Relaxed surfaces of Au5Be10Rh7 (Amm2)

Miller indices refer to the conventional cell with roughly a = 4.0 Å, b = 4.0 Å, c = 32.3 Å. A slab's termination, or an adsorbate's site, needn't be the most stable one. Unless it was free, the lattice is the bulk crystal's, which may come from another functional.

A (001) slab with S added as an adsorbate (Au10Be20Rh14S), relaxed in RPBE with the first 32 atoms held:
45
Lattice="4.0527 4.0532 0 -4.0527 4.0532 0 0 0 28.4937" pbc="T T F"
Au 0 0 5.917
Au -2.026 2.027 5.928
Au 2.026 2.027 5.928
Au 0 4.053 5.917
Be 0 2.027 7.539
Be -2.026 4.053 7.54
Be 2.026 4.053 7.54
Be 0 6.08 7.539
Rh 0 0 8.781
Rh -2.026 2.027 8.787
Rh 2.026 2.027 8.787
Rh 0 4.053 8.781
Be 0 2.027 10.138
Be -2.026 4.053 10.145
Be 2.026 4.053 10.145
Be 0 6.08 10.138
Rh 0 0 11.537
Rh -2.026 2.027 11.545
Rh 2.026 2.027 11.545
Rh 0 4.053 11.537
Be 0 2.027 12.69
Be -2.026 4.053 12.692
Be 2.026 4.053 12.692
Be 0 6.08 12.69
Au 0 0 14.385
Au -2.026 2.027 14.396
Au 2.026 2.027 14.396
Au 0 4.053 14.385
Be 0 2.027 16.076
Be -2.026 4.053 16.077
Be 2.026 4.053 16.077
Be 0 6.08 16.076
Rh 0 4.065 17.241
Rh -2.023 6.08 17.247
Rh 2.023 6.08 17.247
Rh 0 8.095 17.241
Be 0 2.027 18.481
Be 0 6.08 18.576
Be -2.026 4.053 18.655
Be 2.026 4.053 18.655
Rh 0 0.235 20.029
Rh 0 3.818 20.029
Au -1.812 6.08 20.104
Au 1.812 6.08 20.104
S 0 2.027 21.51
